Computed properties of Sr4N2ClI (R-3m)

This crystal was modelled from Ca4N2ClI (R-3m; itself a constructed crystal) by replacing Ca by Sr.

How was it computed?
The geometry is from r2SCAN (VASP, 520 eV cutoff) under symmetry constraints. Single-point runs followed with the hybrid HSE06 (VASP).

Computing times, on virtual CPUs of a shared Intel Xeon server
Method | k-points | One run
r2SCAN (VASP) | 7×7×7 | 4.3 min on 2 CPUs
r2SCAN+D4 (VASP) | 7×7×7 | 13 min on 1 CPU
HSE06 (VASP) | 4×4×4 | 4.4 min on 16 CPUs
One run is the wall time to compute the 8-atom cell from scratch, at fixed geometry with those k-points, plus any analysis of its bands, orbitals and charges, which differs between methods.

Spin-orbit coupling is left out of the properties listed below, though the crystal holds I. The formation energy's elemental references include the I2 molecule. For the thermal conductivity, force constants were fitted to randomly displaced supercells, with k-meshes of their own, for the phonons' Boltzmann equation with three-phonon, four-phonon and isotope scattering. The crystal is perfect, ordered and at its 0 K volume, and conduction and scattering by electrons are left out. With r2SCAN or PBEsol, half of about 90 measured crystals came within a fifth and nine in ten within a factor of 2, not counting the softest and most anharmonic, for which no value is given. Heat that tunnels between modes is added, by Wigner's formula. Where no program gave Born charges under r2SCAN, PBEsol's were used, which in eleven tests changed a value by up to 4%. A random alloy can conduct several times less than an ordered one, and tens of times less if its masses differ widely. A learned potential lacks long-range dipole forces, and is typically 10 to 25% from DFT.

Where are the atoms?
{"space_group": "R-3m (No. 166, hexagonal axes)", "abc_angstrom": [3.959, 3.959, 44.356], "angles": [90, 90, 120], "sites": [["N", "6c", 0, 0, 0.2451], ["Cl", "3b", 0, 0, 0.5], ["Sr", "6c", 0, 0, 0.1181], ["Sr", "6c", 0, 0, 0.3915], ["I", "3a", 0, 0, 0]]}

What does the calculation predict?
Method | Band gap (eV) | Formation energy (eV/atom) | Volume per atom (Å³) | Mean lattice thermal conductivity at 300 K (W/(m K))
r2SCAN | 2.24 | −1.535 | 25.09 | 2.97
HSE06 | 2.88 | n/a | n/a | n/a

In r2SCAN the gap is direct; the valence edge is mainly N p; the conduction edge is mainly Sr d.

What is known of its stability?
At 0 K, r2SCAN finds no imaginary vibration at the zone centre.